Relaxed structures from a DFT study of a free-standing (011) film of 8 cation layers cut from polar orthorhombic (Pca21) ZrO2; polar axis c, 1×2 cell, with 3 × (F⁻ added on the positive face and O replaced by F on the negative face) per 76 Å² cell

They can include metastable forms, forms that only their symmetry keeps from distorting, and reference structures, such as a clean host or a free molecule. Many lattices were held, and may come from another functional. Learned potentials proposed many of the starting structures, and made any amorphous part.

A film (6 F, 61 O and 32 Zr atoms), relaxed in r2SCAN+rVV10:
99
Lattice="5.2732 0 0 0 14.3499 0 0 0 30.3" pbc="T T F"
F 0.328 14.112 7.011
F 4.913 5.361 8.018
O 3.989 1.703 8.617
O 4.146 8.784 8.6
F 2.007 6.195 8.671
O 1.367 8.976 8.723
Zr 0.152 0.247 8.863
Zr 0.164 7.266 8.941
O 1.252 2.029 8.962
Zr 5.01 3.428 9.059
O 3.506 11.363 9.244
O 0.848 12.445 9.193
Zr 0.062 10.557 9.264
O 3.169 3.874 9.777
Zr 2.806 8.877 10.24
O 3.928 14.106 10.265
O 3.967 6.977 10.376
Zr 2.784 1.717 10.48
O 0.575 4.583 10.465
Zr 2.48 12.543 10.521
O 1.342 0.128 10.661
Zr 2.438 5.461 10.747
O 1.235 7.394 10.725
O 4.554 9.735 11.01
O 1.646 10.512 10.954
O 4.737 2.243 11.123
O 2.068 2.85 12.055
O 3.947 12.246 12.104
Zr 5.087 14.227 12.24
O 3.883 5.257 12.255
Zr 5.037 7.151 12.336
Zr 0.191 3.65 12.431
O 1.311 12.605 12.422
O 1.33 5.617 12.604
O 3.209 8.133 12.585
Zr 0.172 10.778 12.567
O 3.204 0.543 12.664
O 0.648 8.738 13.244
O 0.508 1.239 13.571
Zr 2.449 1.815 14.046
O 4.012 3.446 13.98
O 3.985 10.517 14.037
Zr 2.825 12.453 14.007
Zr 2.795 5.287 14.111
O 1.306 3.761 14.323
Zr 2.475 8.923 14.285
O 1.401 10.863 14.325
O 4.72 13.255 14.301
O 4.582 6.461 14.383
O 1.98 6.944 15.039
O 2.095 14.021 15.019
O 3.915 1.624 15.673
Zr 0.21 0.045 15.761
Zr 5.12 3.459 15.826
O 3.871 8.784 15.912
Zr 5.088 10.645 15.915
O 1.314 1.934 16.026
Zr 0.151 7.191 16.068
O 3.267 11.691 16.131
O 3.299 4.571 16.15
O 1.226 9.081 16.201
O 0.636 5.161 16.703
O 0.637 12.313 16.726
O 4.008 14.124 17.371
Zr 2.822 1.698 17.49
O 4.007 6.972 17.677
Zr 2.44 12.523 17.699
O 1.4 0.1 17.77
Zr 2.416 5.338 17.772
Zr 2.78 8.87 17.761
O 4.643 2.739 17.894
O 1.373 7.25 17.996
O 4.56 10.059 18.005
O 1.96 3.31 18.466
O 1.956 10.585 18.581
Zr 5.116 14.239 19.105
O 3.863 5.086 19.37
O 3.371 1.015 19.498
Zr 5.085 7.024 19.497
O 3.862 12.53 19.46
Zr 0.129 3.46 19.666
O 1.188 5.361 19.717
Zr 0.075 10.721 19.747
O 3.357 8.22 19.784
O 1.123 12.702 19.753
O 0.694 1.391 20.203
O 0.664 8.713 20.292
Zr 2.513 1.638 21.142
Zr 2.741 4.983 21.084
Zr 2.633 12.319 21.115
O 3.938 3.21 21.177
O 3.843 10.613 21.196
Zr 2.425 9.034 21.424
O 1.468 3.472 21.461
F 4.506 6.241 21.461
O 1.35 10.834 21.538
F 2.035 6.791 21.837
O 2.732 14.141 21.971
F 2.824 8.834 23.289

A film (6 F, 61 O and 32 Zr atoms), relaxed in r2SCAN+rVV10:
99
Lattice="5.2732 0 0 0 14.3499 0 0 0 30.3" pbc="T T F"
F 0.222 14.224 7.008
O 5.004 5.429 8.019
F 3.974 1.791 8.465
O 4.135 8.807 8.626
F 2.106 6.213 8.748
O 1.37 8.988 8.723
Zr 0.193 0.203 8.901
Zr 5.05 3.69 8.912
Zr 0.146 7.224 8.899
O 1.193 2.048 8.952
O 3.549 11.475 9.198
O 0.867 12.513 9.154
Zr 0.059 10.554 9.261
O 3.248 3.825 9.828
Zr 2.794 8.853 10.233
O 3.869 14.223 10.162
O 3.994 6.984 10.417
Zr 2.731 1.786 10.503
O 0.643 4.452 10.488
Zr 2.498 12.564 10.501
O 1.35 0.158 10.676
O 1.242 7.363 10.736
Zr 2.458 5.498 10.763
O 1.64 10.548 10.907
O 4.517 9.793 11
O 4.655 2.052 11.351
O 3.985 12.312 12.05
O 2.02 2.696 12.122
O 3.896 5.221 12.255
Zr 5.073 14.275 12.277
Zr 5.052 7.157 12.357
O 1.315 12.636 12.404
Zr 0.157 3.611 12.466
O 1.343 5.581 12.588
O 3.22 8.117 12.601
Zr 0.173 10.827 12.555
O 3.164 0.337 12.876
O 0.655 8.769 13.214
O 0.503 1.133 13.724
O 3.989 3.416 13.998
O 3.958 10.548 13.991
Zr 2.83 12.521 13.997
Zr 2.445 1.774 14.138
Zr 2.793 5.289 14.127
O 1.284 3.742 14.319
Zr 2.474 8.966 14.277
O 1.395 10.901 14.312
O 4.594 6.437 14.382
O 4.768 13.137 14.381
O 1.976 6.954 15.017
O 2.121 13.975 15.184
O 3.915 1.623 15.72
Zr 0.205 0.019 15.803
Zr 5.114 3.463 15.857
O 3.888 8.798 15.88
Zr 5.083 10.681 15.89
O 1.321 1.946 16.065
Zr 0.157 7.215 16.066
O 3.289 4.575 16.152
O 1.234 9.104 16.179
O 3.246 11.638 16.16
O 0.638 5.169 16.701
O 0.611 12.298 16.805
O 4.004 14.124 17.407
Zr 2.819 1.702 17.533
O 4 6.98 17.659
Zr 2.788 8.893 17.747
Zr 2.44 12.529 17.705
O 1.388 0.112 17.809
Zr 2.414 5.356 17.781
O 4.641 2.759 17.913
O 1.368 7.268 17.979
O 4.577 10.03 18.007
O 1.96 3.324 18.486
O 1.968 10.581 18.605
Zr 5.116 14.234 19.139
O 3.865 5.1 19.371
O 3.375 1.025 19.527
Zr 5.078 7.038 19.49
O 3.86 12.522 19.472
Zr 0.13 3.474 19.686
O 1.19 5.381 19.719
Zr 0.078 10.718 19.746
O 3.346 8.212 19.776
O 1.124 12.699 19.776
O 0.695 1.401 20.227
O 0.658 8.709 20.302
Zr 2.742 4.998 21.089
Zr 2.636 12.311 21.131
Zr 2.511 1.645 21.167
O 3.936 3.224 21.19
O 3.847 10.605 21.199
Zr 2.427 9.031 21.426
O 1.467 3.49 21.473
F 4.508 6.252 21.46
O 1.351 10.827 21.548
F 2.038 6.793 21.857
O 2.734 14.141 21.981
F 2.831 8.839 23.292

A film (6 F, 61 O and 32 Zr atoms), relaxed in r2SCAN+rVV10:
99
Lattice="5.2732 0 0 0 14.3499 0 0 0 30.3" pbc="T T F"
F 5.191 10.912 7.024
F 0.534 13.953 7.551
O 0.129 5.567 8.325
O 4.015 1.943 8.847
O 3.883 8.749 8.759
Zr 4.956 10.529 8.874
O 1.215 9.063 9.099
Zr 0.107 0.529 9.169
O 1.258 2.242 9.223
Zr 5.083 3.769 9.198
Zr 0.023 7.37 9.189
O 3.273 11.466 9.419
F 0.649 12.222 9.774
O 3.248 4.008 10.07
O 3.899 14.212 10.487
O 3.906 6.94 10.635
Zr 2.73 8.936 10.63
Zr 2.789 1.826 10.672
O 1.37 0.165 10.802
O 0.616 4.451 10.855
O 1.262 7.227 10.883
Zr 2.522 12.588 10.872
O 4.612 9.749 11.074
Zr 2.439 5.455 11.194
O 4.689 2.042 11.613
O 1.94 10.513 11.586
O 3.972 12.341 12.308
O 2.087 2.761 12.363
Zr 5.06 14.308 12.531
O 3.891 5.203 12.594
Zr 5.034 7.117 12.602
Zr 0.154 10.78 12.656
O 1.256 12.706 12.651
Zr 0.191 3.549 12.781
O 3.204 8.099 12.788
O 1.316 5.589 12.952
O 3.15 0.341 13.157
O 0.63 8.72 13.421
O 0.504 1.21 13.963
O 3.958 10.552 14.17
O 4.007 3.414 14.326
Zr 2.81 12.52 14.253
Zr 2.457 1.774 14.428
Zr 2.792 5.283 14.465
Zr 2.464 9.018 14.471
O 1.36 10.902 14.499
O 1.312 3.727 14.635
O 4.592 6.448 14.639
O 4.728 13.18 14.659
O 1.99 6.981 15.255
O 2.093 13.974 15.457
O 3.891 1.637 16.045
O 3.908 8.802 16.047
Zr 0.177 0.026 16.108
Zr 5.09 10.686 16.062
Zr 5.111 3.47 16.168
Zr 0.182 7.241 16.274
O 1.306 1.965 16.386
O 1.257 9.121 16.36
O 3.227 11.579 16.378
O 3.304 4.623 16.47
O 0.682 5.181 17.004
O 0.577 12.276 17.028
O 3.976 14.148 17.691
Zr 2.78 1.683 17.863
O 4.01 6.973 17.857
Zr 2.823 8.914 17.922
Zr 2.426 12.564 17.906
O 1.33 0.113 18.046
Zr 2.444 5.381 18.105
O 4.567 2.847 18.22
O 1.396 7.295 18.201
O 4.635 9.886 18.25
O 1.974 10.495 18.819
O 1.97 3.425 18.865
O 3.876 12.348 19.5
Zr 5.075 14.16 19.485
Zr 5.128 7.131 19.624
O 3.259 0.893 19.824
O 3.924 5.257 19.825
O 1.247 12.676 19.845
Zr 0.124 10.784 19.934
Zr 0.091 3.519 19.965
O 3.356 8.146 20.051
O 1.168 5.522 20.172
O 0.629 1.477 20.339
O 0.683 8.704 20.602
Zr 2.742 12.471 21.314
Zr 2.326 1.559 21.443
O 3.836 3.115 21.382
Zr 2.695 4.791 21.436
O 3.94 10.673 21.448
Zr 2.489 9.226 21.549
F 4.648 13.536 21.525
O 1.43 10.964 21.702
O 1.318 3.411 21.812
O 2.235 14.154 22.302
F 3.391 5.909 22.832
F 2.524 8.419 23.276

A film (6 F, 61 O and 32 Zr atoms), relaxed in r2SCAN+rVV10:
99
Lattice="5.2732 0 0 0 14.3499 0 0 0 30.5" pbc="T T F"
F 5.102 3.761 7.002
F 0.388 6.844 7.303
F 0.129 12.733 8.176
O 3.98 1.54 8.713
O 3.978 8.917 8.832
Zr 5.123 3.464 8.877
O 1.269 1.891 9.021
Zr 0.118 7.453 9.093
Zr 0.073 0.238 9.173
O 1.257 9.225 9.154
Zr 5.042 10.677 9.276
O 3.293 4.012 9.526
O 0.711 5.179 9.591
O 3.168 11.383 9.624
Zr 2.807 1.802 10.535
O 3.887 6.923 10.467
Zr 2.768 8.901 10.638
O 3.95 14.151 10.595
O 0.548 11.877 10.662
O 1.346 0.1 10.832
Zr 2.419 5.309 10.785
O 1.31 7.331 10.861
O 4.723 2.45 11.102
Zr 2.471 12.555 11.058
O 4.682 9.637 11.163
O 1.946 3.29 11.618
O 2.143 10.324 12.026
O 3.92 5.114 12.342
Zr 5.068 7.058 12.422
O 3.919 12.434 12.519
Zr 5.069 14.311 12.513
O 1.255 5.471 12.647
Zr 0.213 10.826 12.634
Zr 0.151 3.54 12.654
O 3.229 7.949 12.732
O 3.236 0.936 12.807
O 1.316 12.81 12.898
O 0.634 1.521 13.481
O 0.568 8.632 13.479
O 3.993 3.358 14.229
Zr 2.79 5.244 14.19
O 4.029 10.615 14.209
Zr 2.464 9.01 14.254
Zr 2.81 12.476 14.365
Zr 2.473 1.77 14.462
O 1.367 3.686 14.525
O 4.629 6.271 14.473
O 1.355 10.903 14.541
O 4.588 13.633 14.616
O 2.018 6.905 15.07
O 2.003 14.134 15.288
O 3.909 8.778 15.892
Zr 0.2 7.189 16.02
Zr 5.13 10.622 16.039
O 3.873 1.63 16.109
Zr 5.091 3.464 16.081
O 1.284 9.062 16.231
Zr 0.158 0.029 16.265
O 3.281 4.576 16.31
O 1.231 1.924 16.417
O 3.306 11.727 16.382
O 0.656 5.156 16.881
O 0.641 12.331 16.906
O 4.004 6.937 17.612
Zr 2.819 8.866 17.71
Zr 2.446 5.319 17.922
O 4.006 14.154 17.879
Zr 2.782 1.694 17.953
O 1.415 7.251 18.004
Zr 2.41 12.52 17.98
O 4.643 9.898 18.109
O 1.37 0.08 18.211
O 4.539 2.924 18.207
O 1.952 10.477 18.669
O 1.942 3.411 18.781
Zr 5.114 7.06 19.341
O 3.861 12.259 19.575
O 3.848 5.359 19.693
O 3.372 8.199 19.722
Zr 5.081 14.198 19.7
Zr 0.126 10.632 19.876
O 1.186 12.532 19.922
O 3.361 1.055 19.988
Zr 0.061 3.534 19.963
O 1.106 5.512 19.981
O 0.694 8.565 20.426
O 0.661 1.536 20.499
Zr 2.622 5.139 21.344
Zr 2.74 12.159 21.291
O 3.836 3.436 21.416
Zr 2.513 8.815 21.365
O 3.938 10.39 21.393
Zr 2.423 1.853 21.634
O 1.466 10.649 21.672
F 4.502 13.418 21.667
O 1.344 3.647 21.758
F 2.03 13.964 22.043
O 2.724 6.966 22.193
F 2.827 1.648 23.498

A film (6 F, 61 O and 32 Zr atoms), relaxed in r2SCAN+rVV10:
99
Lattice="5.2732 0 0 0 14.3499 0 0 0 30.2" pbc="T T F"
F 5.112 3.749 6.982
F 0.39 6.835 7.282
F 0.128 12.739 8.131
O 3.973 1.544 8.692
O 3.971 8.916 8.794
Zr 5.112 3.473 8.862
O 1.264 1.894 9.007
Zr 0.071 0.239 9.138
Zr 0.111 7.455 9.067
O 1.251 9.226 9.11
Zr 5.038 10.678 9.23
O 3.277 4.043 9.484
O 0.696 5.187 9.583
O 3.163 11.382 9.561
O 3.88 6.94 10.45
Zr 2.804 1.803 10.513
Zr 2.759 8.908 10.598
O 0.527 11.881 10.616
O 3.95 14.145 10.562
O 1.34 0.091 10.805
Zr 2.417 5.326 10.759
O 1.307 7.344 10.832
O 4.716 2.503 11.05
Zr 2.459 12.526 11.012
O 4.679 9.624 11.128
O 1.952 3.304 11.605
O 2.136 10.353 11.943
O 3.918 5.152 12.324
Zr 5.065 7.084 12.404
O 3.908 12.401 12.475
Zr 5.066 14.283 12.465
Zr 0.141 3.572 12.61
O 1.25 5.5 12.625
Zr 0.213 10.796 12.605
O 3.242 0.966 12.725
O 3.222 7.949 12.749
O 1.306 12.778 12.863
O 0.612 1.525 13.435
O 0.588 8.645 13.44
O 3.981 3.408 14.187
Zr 2.786 5.284 14.169
O 4.028 10.561 14.188
Zr 2.459 8.969 14.303
Zr 2.803 12.433 14.317
Zr 2.469 1.801 14.364
O 1.36 3.72 14.481
O 4.627 6.296 14.502
O 1.355 10.858 14.523
O 4.575 13.609 14.528
O 1.99 6.907 15.1
O 2.015 14.143 15.182
O 3.887 1.661 15.993
Zr 5.089 3.503 16.028
O 3.887 8.746 15.958
Zr 5.119 10.583 16.033
Zr 0.172 0.053 16.126
Zr 0.18 7.163 16.102
O 1.242 1.964 16.324
O 3.285 4.612 16.321
O 1.268 9.033 16.286
O 3.299 11.689 16.324
O 0.63 12.315 16.83
O 0.669 5.151 16.911
O 4.024 6.945 17.75
O 3.973 14.144 17.668
Zr 2.774 1.698 17.804
Zr 2.81 8.85 17.816
Zr 2.412 12.528 17.893
O 1.357 0.086 18.017
Zr 2.468 5.339 17.961
O 4.541 2.88 18.139
O 1.412 7.236 18.101
O 4.613 9.897 18.155
O 1.949 10.49 18.678
O 1.958 3.412 18.787
Zr 5.131 7.091 19.507
O 3.863 12.33 19.472
Zr 5.067 14.152 19.461
O 3.903 5.243 19.717
O 3.27 0.918 19.77
O 1.218 12.634 19.8
Zr 0.077 3.518 19.882
Zr 0.111 10.734 19.873
O 3.37 8.135 19.956
O 1.136 5.5 20.107
O 0.631 1.473 20.271
O 0.696 8.682 20.486
O 3.835 3.121 21.311
Zr 2.684 4.792 21.336
Zr 2.727 12.436 21.272
Zr 2.323 1.561 21.385
O 3.935 10.632 21.392
Zr 2.488 9.175 21.473
F 4.628 13.532 21.488
O 1.428 10.913 21.628
O 1.321 3.403 21.746
O 2.21 14.136 22.222
F 3.404 5.98 22.668
F 2.451 8.407 23.218

A film (6 F, 61 O and 32 Zr atoms), relaxed in r2SCAN+rVV10:
99
Lattice="5.2732 0 0 0 14.3499 0 0 0 31.1" pbc="T T F"
F 5.061 3.86 7.018
F 0.466 14.223 7.534
F 4.426 6.101 8.325
Zr 5.131 3.851 8.913
O 4.053 1.957 9.03
Zr 0.193 0.515 9.308
O 1.253 2.352 9.258
O 4.018 8.906 9.429
O 1.291 9 9.486
Zr 0.074 7.317 9.656
O 1.044 5.36 9.809
O 3.554 11.676 9.78
O 0.839 12.598 9.802
Zr 0.004 10.673 9.912
O 3.606 4.161 10.261
Zr 2.834 2.116 10.675
O 3.957 0.032 10.777
O 1.426 0.475 11.042
Zr 2.746 8.905 11.036
Zr 2.469 12.767 11.006
O 3.954 6.971 11.14
Zr 2.392 5.378 11.404
O 1.28 7.352 11.443
O 1.63 10.692 11.564
O 4.442 10.002 11.674
O 1.668 3.452 11.849
O 4.338 2.218 12.124
Zr 5.075 0.208 12.614
O 3.988 12.525 12.715
O 1.264 12.92 12.926
O 3.864 5.136 13.03
Zr 5.054 7.138 13.084
Zr 0.177 11 13.14
Zr 0.159 3.549 13.268
O 1.235 5.527 13.268
O 3.243 8.202 13.257
O 0.91 1.549 13.744
O 0.656 8.864 13.795
O 3.569 0.364 13.979
Zr 2.828 12.711 14.496
O 3.919 10.66 14.618
O 4.001 3.303 14.895
Zr 2.782 5.282 14.875
Zr 2.442 9.043 14.895
O 1.418 11.076 14.852
Zr 2.445 1.716 15.092
O 1.354 3.687 15.094
O 4.564 6.484 15.09
O 1.924 7.016 15.613
O 1.728 14.053 15.593
O 4.36 12.819 15.835
Zr 5.064 10.804 16.428
O 3.93 8.829 16.523
O 3.885 1.434 16.689
Zr 5.093 3.453 16.746
Zr 0.162 7.26 16.775
O 1.208 9.216 16.761
O 1.265 1.85 16.905
O 3.325 4.701 16.927
Zr 0.175 14.205 16.909
O 0.669 5.209 17.43
O 0.94 12.186 17.427
O 3.614 10.943 17.855
O 3.957 7.09 18.444
Zr 2.78 8.996 18.366
Zr 2.787 1.632 18.502
O 3.998 13.885 18.467
Zr 2.435 5.435 18.6
O 1.385 7.374 18.643
O 4.563 2.794 18.708
O 1.352 14.329 18.698
Zr 2.425 12.339 18.796
O 1.935 3.391 19.205
O 1.569 10.367 19.336
O 4.006 9.115 20.116
O 3.981 5.144 20.154
Zr 5.115 14.076 20.246
Zr 5.023 7.134 20.299
O 3.356 0.932 20.435
O 3.925 12.148 20.389
Zr 0.147 3.554 20.479
O 1.227 5.537 20.584
O 1.322 12.58 20.618
O 0.718 1.455 20.876
Zr 0.19 10.562 20.914
O 0.986 8.51 21.298
O 3.61 7.07 21.794
O 3.893 3.207 21.904
Zr 2.393 1.645 22.032
Zr 2.802 4.974 21.987
O 1.388 3.496 22.203
Zr 2.819 12.372 22.155
Zr 2.766 8.949 22.276
F 4.718 13.537 22.272
O 1.566 10.779 22.404
O 4.052 10.57 22.461
O 2.294 14.192 22.875
F 2.925 5.327 23.857
F 2.484 8.466 24.082
